Relaxed structures from a DFT study of the (31-43) twin boundary in WC-type MoP

They can include metastable forms and reference structures, such as a clean host or a free molecule. Learned potentials proposed many of the starting structures, and made any amorphous part.

One form of the boundary (38 Mo and 38 P atoms), relaxed in r2SCAN:
76
Lattice="4.5373 0 0 -1.2297 10.1395 0 0 0 24.3252" pbc="T T T"
P 3.363 8.421 0.087
Mo 1.094 9.2 0.582
P 3.44 1.262 0.675
Mo 1.171 2.042 1.191
P 2.28 4.226 1.315
Mo 0.001 5.007 1.848
P 1.148 7.161 1.96
Mo 3.412 7.926 2.494
P -0.021 10.135 2.529
Mo 3.47 0.773 3.057
P 0.049 2.955 3.168
Mo 2.324 3.692 3.708
P 3.446 5.877 3.914
Mo 1.148 6.688 4.392
P 2.264 8.869 4.436
Mo -0.039 9.657 4.889
P 2.299 1.645 5.069
Mo 0.053 2.342 5.501
P 0.971 4.574 5.616
P 0.971 8.052 6.538
Mo 2.195 10.138 6.612
Mo 3.253 7.356 7.026
P 2.394 5.096 7.211
P 3.41 2.134 7.788
Mo 0.002 4.246 7.829
Mo 1.135 1.366 8.371
P 3.334 9.307 8.491
P -0.087 6.367 9.044
Mo 1.054 8.528 8.972
Mo 2.211 5.562 9.602
P 1.119 3.344 9.748
P 2.26 0.436 10.34
Mo 3.383 2.597 10.261
Mo 3.288 9.804 10.869
P 2.171 7.604 10.959
Mo -0.096 6.833 11.488
P 3.346 4.654 11.596
Mo 1.079 3.885 12.123
P -0.055 1.718 12.25
Mo 2.214 0.939 12.744
P -0.132 8.878 12.837
Mo 2.136 8.097 13.354
P 1.027 5.913 13.478
Mo 3.306 5.132 14.011
P 2.159 2.979 14.122
P 3.328 0.004 14.692
Mo -0.105 2.214 14.657
Mo -0.162 9.366 15.219
P 3.259 7.184 15.331
Mo 0.984 6.447 15.87
P -0.139 4.263 16.076
P 1.044 1.271 16.599
Mo 2.16 3.451 16.555
Mo 3.346 0.482 17.051
P 1.008 8.494 17.231
Mo 3.255 7.797 17.664
P 2.336 5.566 17.779
P 2.337 2.087 18.701
Mo 1.113 0.002 18.774
Mo 0.055 2.783 19.189
P 0.914 5.044 19.373
Mo 3.306 5.894 19.992
P -0.103 8.005 19.95
Mo 2.173 8.774 20.534
P -0.026 0.833 20.653
Mo 2.254 1.611 21.134
P 3.395 3.772 21.207
Mo 1.096 4.578 21.764
P 2.189 6.795 21.911
Mo -0.075 7.542 22.424
P 1.047 9.703 22.503
Mo 0.02 0.336 23.032
P 1.137 2.536 23.122
Mo 3.403 3.307 23.651
P -0.038 5.486 23.759
Mo 2.228 6.255 24.285

One form of the boundary (78 Mo and 78 P atoms), relaxed in r2SCAN:
156
Lattice="9.0747 0 0 3.3077 10.1395 0 0 0 25.2438" pbc="T T T"
Mo 6.19 7.683 0.411
Mo 10.729 7.692 0.441
P 7.316 9.858 0.541
P 11.856 9.859 0.553
Mo 1.737 0.495 1.049
Mo 6.28 0.488 1.067
P 2.841 2.691 1.139
P 7.387 2.695 1.155
Mo 5.112 3.465 1.646
Mo 9.639 3.489 1.68
P 10.76 5.65 1.789
P 6.232 5.66 1.775
Mo 3.952 6.456 2.302
Mo 8.505 6.43 2.356
P 5.115 8.588 2.395
P 9.639 8.576 2.479
Mo 7.366 9.344 2.94
P 0.585 1.436 2.999
P 5.119 1.43 2.974
Mo 11.915 9.322 2.951
Mo 2.844 2.217 3.539
Mo 7.376 2.206 3.544
P 3.978 4.383 3.571
P 8.544 4.405 3.744
Mo 1.746 5.084 4.142
Mo 6.246 5.158 4.141
P 2.838 7.264 4.406
P 7.445 7.302 4.472
P 7.407 0.126 4.803
P 2.901 0.161 4.841
Mo 5.092 8.129 4.801
Mo 9.72 8.066 4.976
Mo 0.592 0.931 5.347
Mo 5.096 0.969 5.298
P 1.49 3.157 5.545
P 6.197 3.123 5.554
Mo 3.96 3.813 5.88
P 4.926 6.05 6.008
Mo 7.428 1.541 6.839
Mo 2.837 1.531 6.944
P 4.968 9.511 6.924
P 9.529 9.587 6.918
Mo 7.266 8.842 7.338
P 10.729 6.574 7.356
Mo 11.809 8.778 7.384
P 6.367 6.589 7.542
P 2.823 3.668 8.133
P 7.421 3.661 8.074
Mo 3.863 5.817 8.149
Mo 8.528 5.795 8.079
Mo 5.106 2.898 8.667
Mo 9.656 2.875 8.724
P 4.013 0.684 8.807
P 8.547 0.682 8.783
P 8.422 7.862 9.348
Mo 9.571 10.041 9.294
Mo 5.027 10.052 9.313
P 3.884 7.897 9.389
Mo 6.166 7.089 9.918
Mo 10.724 7.112 9.88
P 5.078 4.874 10.036
P 9.628 4.907 10.013
Mo 7.374 4.132 10.526
P 6.243 1.969 10.626
Mo 2.815 4.129 10.577
P 1.697 1.967 10.662
Mo 3.962 1.193 11.179
Mo 8.498 1.183 11.17
P 6.146 9.143 11.286
P 10.685 9.13 11.275
Mo 3.879 8.375 11.806
Mo 8.412 8.363 11.788
P 2.775 6.194 11.889
P 7.316 6.173 11.884
Mo 5.047 5.405 12.426
Mo 9.587 5.41 12.41
P 8.468 3.234 12.521
P 3.922 3.236 12.562
Mo 6.193 2.457 13.033
Mo 1.653 2.448 13.063
P 0.527 0.281 13.175
P 5.067 0.281 13.163
Mo 10.646 9.645 13.671
Mo 6.102 9.651 13.689
P 4.995 7.444 13.777
P 9.541 7.449 13.761
Mo 2.743 6.651 14.302
Mo 7.27 6.675 14.268
P 1.622 4.49 14.41
P 6.15 4.48 14.397
Mo 8.43 3.683 14.924
P 7.267 1.551 15.017
Mo 3.878 3.71 14.978
P 2.744 1.564 15.101
Mo 0.467 0.817 15.573
Mo 5.016 0.795 15.562
P 7.264 8.709 15.596
P 11.798 8.704 15.621
P 8.404 5.757 16.193
Mo 5.006 7.933 16.165
Mo 9.539 7.922 16.161
P 3.839 5.734 16.366
Mo 6.137 4.981 16.763
Mo 10.636 5.056 16.764
P 9.544 2.876 17.027
P 4.937 2.837 17.094
Mo 7.29 2.011 17.423
P 4.975 10.013 17.425
P 9.482 9.978 17.463
Mo 2.662 2.074 17.598
Mo 7.287 9.171 17.92
Mo 11.791 9.209 17.969
P 6.185 7.017 18.176
P 10.892 6.983 18.167
Mo 8.422 6.326 18.502
P 7.457 4.089 18.629
P 2.853 0.552 19.54
P 7.415 0.629 19.546
Mo 4.954 8.599 19.461
Mo 9.546 8.609 19.566
Mo 5.116 1.297 19.96
Mo 0.574 1.362 20.006
P 1.653 3.566 19.978
P 6.015 3.55 20.164
Mo 3.855 4.345 20.701
P 4.962 6.479 20.696
Mo 8.52 4.323 20.771
P 9.559 6.472 20.755
Mo 7.276 7.241 21.289
Mo 2.727 7.264 21.346
P 3.836 9.458 21.405
P 8.37 9.456 21.429
Mo 2.811 0.099 21.916
Mo 7.356 0.088 21.935
P 8.499 2.243 22.01
P 3.96 2.277 21.97
Mo 1.658 3.027 22.502
Mo 6.217 3.05 22.539
P 2.754 5.232 22.635
P 7.304 5.266 22.658
Mo 5.008 6.008 23.148
Mo 9.567 6.01 23.199
P 6.14 8.171 23.248
P 10.686 8.172 23.284
Mo 8.42 8.947 23.801
Mo 3.884 8.956 23.792
P 1.698 1.01 23.897
P 6.236 0.996 23.908
Mo 3.97 1.777 24.41
Mo 8.503 1.765 24.428
P 9.608 3.946 24.511
P 5.066 3.967 24.506
Mo 2.795 4.729 25.032
Mo 7.336 4.734 25.048
P 3.914 6.905 25.143
P 8.46 6.904 25.184

One form of the boundary (38 Mo and 38 P atoms), relaxed in r2SCAN:
76
Lattice="4.5373 0 0 -1.2297 10.1395 0 0 0 24.4882" pbc="T T T"
P 0.524 8.782 0.073
Mo 2.792 9.561 0.568
P 0.603 1.59 0.688
Mo 2.869 2.394 1.204
P 3.974 4.567 1.316
Mo 1.7 5.342 1.826
P 2.865 7.519 1.924
P 2.927 0.357 2.549
Mo 0.607 8.286 2.505
Mo 0.654 1.113 3.076
P 1.685 3.295 3.169
Mo 3.962 4.038 3.698
P 0.609 6.22 3.832
Mo 2.85 6.983 4.311
P -0.504 9.159 4.501
Mo 1.845 9.905 4.878
P 3.955 2.005 5.105
Mo 1.589 2.866 5.57
P 2.599 4.999 5.699
P -0.624 7.551 6.529
Mo 0.198 9.827 6.751
P 0.518 4.643 7.125
Mo 1.617 6.843 7.226
P 1.682 1.816 7.875
Mo 2.789 3.994 7.948
Mo 3.921 0.979 8.492
P 1.609 8.942 8.494
Mo -0.645 8.156 9.055
P 2.771 6.011 9.202
Mo 0.533 5.195 9.675
P 3.956 3.011 9.802
Mo 1.673 2.266 10.316
P 0.551 0.076 10.406
Mo 1.595 9.458 10.925
P 0.474 7.267 11.037
Mo 2.737 6.495 11.59
P 1.641 4.318 11.671
Mo 3.905 3.539 12.189
P 2.784 1.358 12.317
Mo 0.515 0.578 12.812
P 2.705 8.549 12.932
Mo 0.438 7.746 13.448
P -0.667 5.572 13.56
Mo 1.608 4.797 14.07
P 0.443 2.62 14.168
Mo 2.701 1.853 14.749
P 0.381 9.783 14.793
Mo 2.654 9.026 15.32
P 1.623 6.844 15.413
Mo -0.655 6.101 15.942
P 2.698 3.92 16.076
Mo 0.457 3.157 16.555
P 3.812 0.98 16.745
Mo 1.463 0.234 17.122
P -0.647 8.134 17.349
Mo 1.718 7.274 17.814
P 0.708 5.141 17.943
P 3.931 2.589 18.773
Mo 3.11 0.313 18.995
P 2.79 5.496 19.369
Mo 1.691 3.296 19.47
P 1.625 8.324 20.119
Mo 0.518 6.146 20.192
P 1.698 1.197 20.738
Mo -0.613 9.161 20.736
Mo 3.953 1.983 21.299
P 0.536 4.128 21.446
Mo 2.775 4.945 21.919
P -0.648 7.129 22.046
Mo 1.635 7.874 22.56
P 2.757 10.063 22.65
Mo 1.713 0.681 23.169
P 2.833 2.873 23.281
Mo 0.57 3.644 23.834
P 1.667 5.822 23.915
Mo -0.597 6.6 24.433

One form of the boundary (38 Mo and 38 P atoms), relaxed in r2SCAN:
76
Lattice="4.5373 0 0 -1.2297 10.1395 0 0 0 24.4925" pbc="T T T"
Mo 2.547 8.281 0.251
P 0.329 0.328 0.37
Mo 2.594 1.122 0.88
P 3.73 3.297 1.037
Mo 1.465 4.074 1.549
P 2.591 6.26 1.667
Mo 0.315 7.045 2.167
P 1.402 9.227 2.179
Mo -0.874 9.979 2.778
P 1.52 2.003 2.898
Mo 3.786 2.755 3.422
P 0.364 5.01 3.531
Mo 2.634 5.765 4.064
P -0.884 7.934 4.231
Mo 1.348 8.785 4.534
P 3.773 0.739 4.834
Mo 1.453 1.475 5.318
P 2.763 3.717 5.361
Mo 0.48 4.223 5.8
P -0.205 9.277 6.363
P 0.698 6.191 6.995
Mo 2.012 8.161 6.969
P 1.868 2.938 7.533
Mo 2.962 5.233 7.566
Mo 4.177 2.28 8.062
P 3.16 0.097 8.241
Mo -0.334 9.439 8.79
P 3.077 7.245 8.928
Mo 0.779 6.479 9.434
P -0.382 4.295 9.473
Mo 1.897 3.54 9.978
P 0.782 1.353 10.073
Mo 3.078 0.582 10.645
P 0.765 8.524 10.757
Mo 3.016 7.748 11.295
P 1.898 5.562 11.401
Mo -0.38 4.793 11.898
P 3.017 2.634 11.994
Mo 0.761 1.859 12.497
P 2.979 9.812 12.616
Mo 0.713 9.017 13.126
P -0.422 6.843 13.283
Mo 1.843 6.066 13.795
P 0.717 3.879 13.913
P 1.905 0.913 14.426
Mo 2.993 3.094 14.413
Mo 4.182 0.161 15.024
P 1.788 8.137 15.144
Mo -0.479 7.384 15.668
P 2.943 5.129 15.777
Mo 0.674 4.375 16.31
P 4.192 2.205 16.478
Mo 1.96 1.354 16.781
P -0.465 9.4 17.081
P 0.544 6.422 17.607
Mo 1.855 8.664 17.564
Mo 2.828 5.917 18.046
P 3.513 0.862 18.609
Mo 1.295 1.978 19.215
P 2.61 3.948 19.242
Mo 0.346 4.907 19.812
P 1.44 7.202 19.779
Mo -0.87 7.86 20.309
P 0.148 10.042 20.487
Mo 3.642 0.701 21.036
P 0.231 2.895 21.175
Mo 2.529 3.661 21.68
P 3.69 5.844 21.719
Mo 1.411 6.6 22.224
P 2.525 8.786 22.319
Mo 0.23 9.558 22.891
P 2.543 1.616 23.004
Mo 0.292 2.391 23.542
P 1.41 4.578 23.647
Mo 3.688 5.347 24.144
P 0.29 7.505 24.241

The cleaved cell (38 Mo and 38 P atoms, net moment 1.7 μB), relaxed in r2SCAN:
76
Lattice="4.5373 0 0 -1.2297 10.1395 0 0 0 37.3252" pbc="T T F"
P 1.015 7.904 6.962
Mo 1.976 10.119 7.193
P 2.222 5.044 7.582
Mo 3.276 7.22 7.672
P 3.368 2.188 8.109
Mo -0.078 4.316 8.285
Mo 1.125 1.354 8.829
P 3.368 9.306 8.862
Mo 1.078 8.515 9.402
P -0.044 6.342 9.53
Mo 2.233 5.572 10.032
P 1.129 3.377 10.128
Mo 3.404 2.625 10.638
P 2.258 0.454 10.753
Mo 3.298 9.812 11.288
P 2.197 7.623 11.402
Mo -0.083 6.835 11.94
P 3.357 4.655 12.027
Mo 1.086 3.89 12.545
P -0.054 1.728 12.649
Mo 2.22 0.951 13.165
P -0.126 8.893 13.26
Mo 2.146 8.104 13.787
P 1.043 5.911 13.911
Mo 3.319 5.133 14.438
P 2.17 2.981 14.541
P 3.338 0.014 15.112
Mo -0.092 2.22 15.072
Mo -0.152 9.377 15.643
P 3.272 7.189 15.757
Mo 0.995 6.454 16.297
P -0.125 4.265 16.504
P 1.051 1.281 17.019
Mo 2.171 3.457 16.977
Mo 3.357 0.492 17.475
P 1.02 8.504 17.656
Mo 3.265 7.804 18.088
P 2.348 5.571 18.203
P 2.348 2.093 19.124
Mo 1.123 0.009 19.196
Mo 0.065 2.79 19.609
P 0.925 5.05 19.797
Mo 3.318 5.899 20.413
P -0.093 8.014 20.373
Mo 2.182 8.785 20.954
P -0.012 0.841 21.077
Mo 2.267 1.62 21.558
P 3.412 3.779 21.63
Mo 1.112 4.583 22.187
P 2.201 6.806 22.328
Mo -0.065 7.554 22.845
P 1.061 9.715 22.926
Mo 0.031 0.349 23.459
P 1.152 2.541 23.548
Mo 3.416 3.306 24.073
P -0.029 5.492 24.169
Mo 2.235 6.262 24.695
P 3.365 8.436 24.838
Mo 1.1 9.225 25.325
P 3.443 1.262 25.452
Mo 1.176 2.042 25.946
P 2.283 4.226 26.063
Mo 0.007 5.006 26.571
P 1.132 7.175 26.679
Mo 3.406 7.944 27.231
P -0.028 10.13 27.305
Mo 3.48 0.747 27.838
P 0.004 2.942 27.9
Mo 2.3 3.698 28.433
P 3.459 5.858 28.64
Mo 1.161 6.621 28.998
P 2.291 8.779 29.401
Mo 0.02 9.623 29.558
P 2.391 1.643 29.966
Mo 0.125 2.481 30.154
P 0.835 4.68 30.363
